Relaxed structures from a DFT study of CH3NCH(O)O adsorbed on Cu(111)

They can include metastable forms and reference structures, such as a clean host or a free molecule. Learned potentials proposed many of the starting structures, and made any amorphous part.

A slab (C2Cu64H4NO2), relaxed in rev-vdW-DF2 with the first 32 atoms held:
73
Lattice="10.2041 0 0 -5.102 8.837 0 0 0 22.5" pbc="T T F"
Cu 1.276 0.736 6
Cu 3.826 0.736 6
Cu 6.378 0.736 6
Cu 8.929 0.736 6
Cu 0 2.946 6
Cu 2.551 2.946 6
Cu 5.102 2.946 6
Cu 7.653 2.946 6
Cu -1.276 5.155 6
Cu 1.275 5.155 6
Cu 3.826 5.155 6
Cu 6.378 5.155 6
Cu -2.551 7.364 6
Cu 0 7.364 6
Cu 2.551 7.364 6
Cu 5.102 7.364 6
Cu 0 0 8.083
Cu 2.551 0 8.083
Cu 5.102 0 8.083
Cu 7.653 0 8.083
Cu -1.276 2.209 8.083
Cu 1.275 2.209 8.083
Cu 3.826 2.209 8.083
Cu 6.378 2.209 8.083
Cu -2.551 4.418 8.083
Cu 0 4.418 8.083
Cu 2.551 4.418 8.083
Cu 5.102 4.418 8.083
Cu -3.827 6.628 8.083
Cu -1.276 6.628 8.083
Cu 1.276 6.628 8.083
Cu 3.826 6.628 8.083
Cu -0.027 1.439 10.092
Cu 5.077 1.483 10.142
Cu -1.337 3.708 10.093
Cu 1.314 3.725 10.073
Cu 5.077 5.901 10.134
Cu -1.303 8.105 10.143
Cu 1.254 8.107 10.144
Cu 2.511 1.491 10.188
Cu 7.645 1.49 10.193
Cu 3.798 3.684 10.188
Cu 6.376 3.67 10.195
Cu -2.564 5.891 10.176
Cu -0.021 5.879 10.19
Cu 2.515 5.902 10.184
Cu -3.856 8.123 10.177
Cu 3.795 8.137 10.192
Cu 0.012 2.976 11.854
Cu 3.805 0.729 12.197
Cu 6.311 0.723 12.185
Cu 5.074 2.94 12.219
Cu 3.806 5.169 12.22
Cu 6.321 5.16 12.216
Cu -2.588 7.37 12.207
Cu -0.038 7.383 12.197
Cu 2.51 7.377 12.213
Cu 5.055 7.356 12.215
Cu 1.221 0.692 12.291
Cu 8.891 0.741 12.348
Cu 2.554 2.97 12.322
Cu -1.368 5.173 12.296
Cu 1.284 5.186 12.322
Cu 7.625 2.944 12.365
O 1.066 2.223 13.644
O -0.1 4.229 13.606
N 8.86 2.177 13.828
C -0.089 2.902 14.156
H 7.238 1.198 14.767
C 8.161 1.724 15.048
H 0.018 2.984 15.255
H 8.784 1.025 15.634
H 7.885 2.577 15.692

A slab (C2Cu64H4NO2), relaxed in rev-vdW-DF2 with the first 32 atoms held:
73
Lattice="10.2041 0 0 -5.102 8.837 0 0 0 22.5" pbc="T T F"
Cu 1.276 0.736 6
Cu 3.826 0.736 6
Cu 6.378 0.736 6
Cu 8.929 0.736 6
Cu 0 2.946 6
Cu 2.551 2.946 6
Cu 5.102 2.946 6
Cu 7.653 2.946 6
Cu -1.276 5.155 6
Cu 1.275 5.155 6
Cu 3.826 5.155 6
Cu 6.378 5.155 6
Cu -2.551 7.364 6
Cu 0 7.364 6
Cu 2.551 7.364 6
Cu 5.102 7.364 6
Cu 0 0 8.083
Cu 2.551 0 8.083
Cu 5.102 0 8.083
Cu 7.653 0 8.083
Cu -1.276 2.209 8.083
Cu 1.275 2.209 8.083
Cu 3.826 2.209 8.083
Cu 6.378 2.209 8.083
Cu -2.551 4.418 8.083
Cu 0 4.418 8.083
Cu 2.551 4.418 8.083
Cu 5.102 4.418 8.083
Cu -3.827 6.628 8.083
Cu -1.276 6.628 8.083
Cu 1.276 6.628 8.083
Cu 3.826 6.628 8.083
Cu -0.034 1.495 10.138
Cu 2.521 1.491 10.132
Cu -1.296 3.695 10.144
Cu 3.799 3.683 10.127
Cu 6.356 3.685 10.141
Cu -2.565 5.902 10.146
Cu 5.085 5.905 10.129
Cu -3.856 8.128 10.123
Cu -1.3 8.112 10.127
Cu 5.102 1.457 10.174
Cu 7.617 1.466 10.172
Cu 1.248 3.739 10.186
Cu -0.011 5.907 10.184
Cu 2.518 5.916 10.187
Cu 1.251 8.094 10.211
Cu 3.781 8.108 10.169
Cu 3.868 5.126 12.143
Cu 1.241 0.762 12.199
Cu 3.751 0.78 12.191
Cu 8.952 0.77 12.2
Cu 5.082 2.948 12.193
Cu -0.026 2.967 12.208
Cu 2.525 2.953 12.187
Cu 7.632 2.957 12.198
Cu -1.33 5.134 12.207
Cu 6.365 5.149 12.206
Cu -2.652 7.376 12.175
Cu -0.207 7.383 12.179
Cu 5.119 7.371 12.173
Cu 6.324 0.766 12.308
Cu 2.652 7.324 12.326
Cu 1.243 5.152 12.379
O 1.927 8.543 13.799
N 1.873 6.208 13.914
O -0.13 7.463 14.081
C 1.172 7.445 14.404
H 3.35 4.81 14.524
C 2.795 5.674 14.924
H 3.523 6.432 15.265
H 1.312 7.533 15.503
H 2.225 5.322 15.804

A slab (C2Cu64H4NO2), relaxed in rev-vdW-DF2 with the first 32 atoms held:
73
Lattice="10.2041 0 0 -5.102 8.837 0 0 0 22.5" pbc="T T F"
Cu 1.276 0.736 6
Cu 3.826 0.736 6
Cu 6.378 0.736 6
Cu 8.929 0.736 6
Cu 0 2.946 6
Cu 2.551 2.946 6
Cu 5.102 2.946 6
Cu 7.653 2.946 6
Cu -1.276 5.155 6
Cu 1.275 5.155 6
Cu 3.826 5.155 6
Cu 6.378 5.155 6
Cu -2.551 7.364 6
Cu 0 7.364 6
Cu 2.551 7.364 6
Cu 5.102 7.364 6
Cu 0 0 8.083
Cu 2.551 0 8.083
Cu 5.102 0 8.083
Cu 7.653 0 8.083
Cu -1.276 2.209 8.083
Cu 1.275 2.209 8.083
Cu 3.826 2.209 8.083
Cu 6.378 2.209 8.083
Cu -2.551 4.418 8.083
Cu 0 4.418 8.083
Cu 2.551 4.418 8.083
Cu 5.102 4.418 8.083
Cu -3.827 6.628 8.083
Cu -1.276 6.628 8.083
Cu 1.276 6.628 8.083
Cu 3.826 6.628 8.083
Cu -0.019 1.479 10.131
Cu 2.533 1.484 10.134
Cu 5.08 1.483 10.112
Cu 7.625 1.483 10.122
Cu -1.301 3.694 10.134
Cu 1.257 3.699 10.139
Cu -0.019 5.909 10.133
Cu 3.802 3.717 10.165
Cu 6.35 3.716 10.165
Cu -2.584 5.909 10.156
Cu 2.545 5.917 10.192
Cu 5.066 5.9 10.2
Cu -3.854 8.101 10.161
Cu -1.316 8.108 10.16
Cu 1.28 8.101 10.158
Cu 3.804 8.094 10.197
Cu 1.247 0.797 12.177
Cu 3.813 0.767 12.18
Cu 6.34 0.775 12.166
Cu 8.893 0.796 12.169
Cu 2.503 2.93 12.184
Cu 5.079 2.923 12.175
Cu 7.63 2.948 12.187
Cu -0.036 2.96 12.205
Cu -1.278 5.149 12.172
Cu 1.209 5.154 12.176
Cu -0.03 7.381 12.17
Cu 3.759 5.106 12.281
Cu 6.357 5.087 12.286
Cu -2.505 7.435 12.293
Cu 2.496 7.407 12.341
Cu 5.043 7.447 12.276
O 6.368 6.637 13.357
O 3.59 5.135 14.239
N 2.659 7.247 14.299
C 3.161 6.165 14.852
H 7.901 0.409 14.977
H 1.159 8.558 15.005
C 2.222 8.329 15.18
H 3.218 6.135 15.957
H 2.353 8.063 16.241

A slab (C2Cu64H4NO2), relaxed in rev-vdW-DF2 with the first 32 atoms held:
73
Lattice="10.2041 0 0 -5.102 8.837 0 0 0 22.5" pbc="T T F"
Cu 1.276 0.736 6
Cu 3.826 0.736 6
Cu 6.378 0.736 6
Cu 8.929 0.736 6
Cu 0 2.946 6
Cu 2.551 2.946 6
Cu 5.102 2.946 6
Cu 7.653 2.946 6
Cu -1.276 5.155 6
Cu 1.275 5.155 6
Cu 3.826 5.155 6
Cu 6.378 5.155 6
Cu -2.551 7.364 6
Cu 0 7.364 6
Cu 2.551 7.364 6
Cu 5.102 7.364 6
Cu 0 0 8.083
Cu 2.551 0 8.083
Cu 5.102 0 8.083
Cu 7.653 0 8.083
Cu -1.276 2.209 8.083
Cu 1.275 2.209 8.083
Cu 3.826 2.209 8.083
Cu 6.378 2.209 8.083
Cu -2.551 4.418 8.083
Cu 0 4.418 8.083
Cu 2.551 4.418 8.083
Cu 5.102 4.418 8.083
Cu -3.827 6.628 8.083
Cu -1.276 6.628 8.083
Cu 1.276 6.628 8.083
Cu 3.826 6.628 8.083
Cu -0.03 1.485 10.12
Cu 2.516 1.486 10.121
Cu 5.083 1.486 10.148
Cu 7.632 1.49 10.142
Cu 3.807 3.701 10.141
Cu 6.363 3.705 10.143
Cu 5.082 5.908 10.145
Cu -3.853 8.109 10.133
Cu -1.297 8.117 10.128
Cu -1.292 3.728 10.17
Cu 1.251 3.72 10.158
Cu -2.534 5.897 10.189
Cu -0.014 5.92 10.217
Cu 2.509 5.901 10.196
Cu 1.258 8.111 10.169
Cu 3.773 8.097 10.172
Cu 1.242 0.747 12.192
Cu 3.764 0.821 12.178
Cu 6.368 0.808 12.205
Cu 8.905 0.759 12.187
Cu -0.019 2.896 12.153
Cu 2.552 2.928 12.171
Cu 5.097 2.97 12.212
Cu 7.632 2.969 12.192
Cu 3.856 5.14 12.194
Cu 6.374 5.172 12.212
Cu -2.616 7.404 12.195
Cu 5.088 7.38 12.192
Cu -0.113 7.544 12.174
Cu 1.289 5.043 12.328
Cu 2.559 7.42 12.297
Cu -1.3 5.197 12.39
O 1.992 6.289 13.786
N -0.057 5.178 13.924
O 0.035 7.539 14.075
C 0.671 6.403 14.401
H -0.55 3.21 14.542
C -0.095 4.128 14.948
H 0.914 3.882 15.325
H 0.826 6.334 15.499
H -0.715 4.456 15.802

A slab (C2Cu64H4NO2), relaxed in rev-vdW-DF2 with the first 32 atoms held:
73
Lattice="10.2041 0 0 -5.102 8.837 0 0 0 22.5" pbc="T T F"
Cu 1.276 0.736 6
Cu 3.826 0.736 6
Cu 6.378 0.736 6
Cu 8.929 0.736 6
Cu 0 2.946 6
Cu 2.551 2.946 6
Cu 5.102 2.946 6
Cu 7.653 2.946 6
Cu -1.276 5.155 6
Cu 1.275 5.155 6
Cu 3.826 5.155 6
Cu 6.378 5.155 6
Cu -2.551 7.364 6
Cu 0 7.364 6
Cu 2.551 7.364 6
Cu 5.102 7.364 6
Cu 0 0 8.083
Cu 2.551 0 8.083
Cu 5.102 0 8.083
Cu 7.653 0 8.083
Cu -1.276 2.209 8.083
Cu 1.275 2.209 8.083
Cu 3.826 2.209 8.083
Cu 6.378 2.209 8.083
Cu -2.551 4.418 8.083
Cu 0 4.418 8.083
Cu 2.551 4.418 8.083
Cu 5.102 4.418 8.083
Cu -3.827 6.628 8.083
Cu -1.276 6.628 8.083
Cu 1.276 6.628 8.083
Cu 3.826 6.628 8.083
Cu -0.012 1.421 10.077
Cu 5.088 1.484 10.147
Cu -1.339 3.728 10.08
Cu 1.279 3.711 10.108
Cu 5.079 5.902 10.123
Cu -1.286 8.116 10.149
Cu 1.256 8.115 10.145
Cu 2.519 1.505 10.204
Cu 7.662 1.498 10.214
Cu 3.787 3.683 10.177
Cu 6.365 3.683 10.178
Cu -2.553 5.905 10.174
Cu -0.007 5.884 10.206
Cu 2.508 5.897 10.175
Cu -3.838 8.123 10.174
Cu 3.8 8.123 10.176
Cu -0.096 2.905 11.865
Cu 6.346 0.746 12.22
Cu 3.817 0.755 12.214
Cu 5.068 2.958 12.212
Cu 3.833 5.188 12.181
Cu 6.335 5.183 12.197
Cu -2.563 7.384 12.209
Cu -0.012 7.387 12.215
Cu 2.519 7.374 12.206
Cu 5.08 7.355 12.195
Cu 1.279 0.726 12.3
Cu 8.884 0.71 12.34
Cu 7.594 2.959 12.335
Cu -1.298 5.2 12.303
Cu 2.505 2.975 12.351
Cu 1.26 5.155 12.356
O 0.06 1.675 13.654
O -1.103 3.683 13.661
N 1.305 3.732 13.839
C 0.052 3.007 14.177
H 2.943 4.696 14.764
C 2.027 4.162 15.054
H -0.053 2.945 15.278
H 2.317 3.297 15.676
H 1.413 4.848 15.665
